Relaxed point defects in Ca2FeRuSi2 (P-4m2)

Each is one defect in a periodic cell, named by the atoms that it adds and removes. Nearby atoms may have rearranged, and its site needn't be the most stable one. Unless it was free, the lattice is the bulk crystal's, which may come from another functional.

One Fe vacancy (Ca20Fe9Ru10Si20, net moment 2.1 μB), relaxed in r2SCAN+rVV10:
59
Lattice="-8.2406 -4.1203 6.7588 -4.1203 8.2406 -6.7588 -8.2406 -24.7219 13.5176" pbc="T T T"
Ca -6.168 4.13 -2.242
Si -8.212 2.046 -1.258
Si -4.149 2.074 -1.258
Ru -6.185 -2.073 -0.004
Fe -8.218 -0.031 0.003
Fe -4.14 -0.006 -0.028
Ru -10.24 1.993 0.006
Si -6.192 -4.124 1.246
Si -6.175 -0.011 1.23
Si -10.284 -0.036 1.273
Ca -12.352 -2.073 2.242
Ca -4.138 -2.074 2.225
Ca -8.25 -6.164 2.253
Ca -8.231 -2.077 2.253
Ca -10.304 -8.254 4.544
Ca -6.166 -8.258 4.534
Ca -14.434 -4.13 4.517
Ca -10.247 -4.115 4.647
Ca -6.234 -4.126 4.647
Si -12.372 -10.306 5.529
Si -8.229 -10.295 5.529
Si -4.116 -10.312 5.513
Si -12.397 -6.198 5.486
Si -8.24 -6.185 5.671
Ru -10.234 -14.36 6.753
Fe -4.12 -12.361 6.759
Fe -12.367 -12.341 6.787
Fe -8.209 -12.338 6.755
Ru -14.434 -10.296 6.763
Ru -10.301 -10.301 6.757
Ru -6.168 -10.305 6.763
Fe -12.392 -8.264 6.755
Fe -8.234 -8.261 6.787
Ru -10.368 -6.241 6.753
Si -10.296 -16.48 7.847
Si -6.169 -12.357 8.004
Si -14.438 -12.325 8.032
Si -10.287 -12.332 8.017
Si -10.315 -8.27 8.017
Ca -12.366 -18.488 8.871
Ca -12.356 -14.475 8.871
Ca -16.495 -14.418 8.973
Ca -8.223 -14.407 8.984
Ca -12.37 -10.288 9.001
Ca -10.315 -20.584 11.293
Ca -18.538 -16.468 11.303
Ca -14.404 -16.472 11.265
Ca -10.317 -16.491 11.265
Si -16.446 -18.524 12.244
Si -12.365 -18.53 12.272
Si -8.242 -22.657 12.43
Ru -14.421 -22.662 13.52
Ru -10.362 -22.595 13.524
Fe -16.461 -20.595 13.489
Fe -12.384 -20.57 13.521
Ru -14.417 -18.529 13.514
Si -10.305 -24.723 14.606
Si -14.427 -20.59 14.748
Ca -16.468 -22.665 15.732
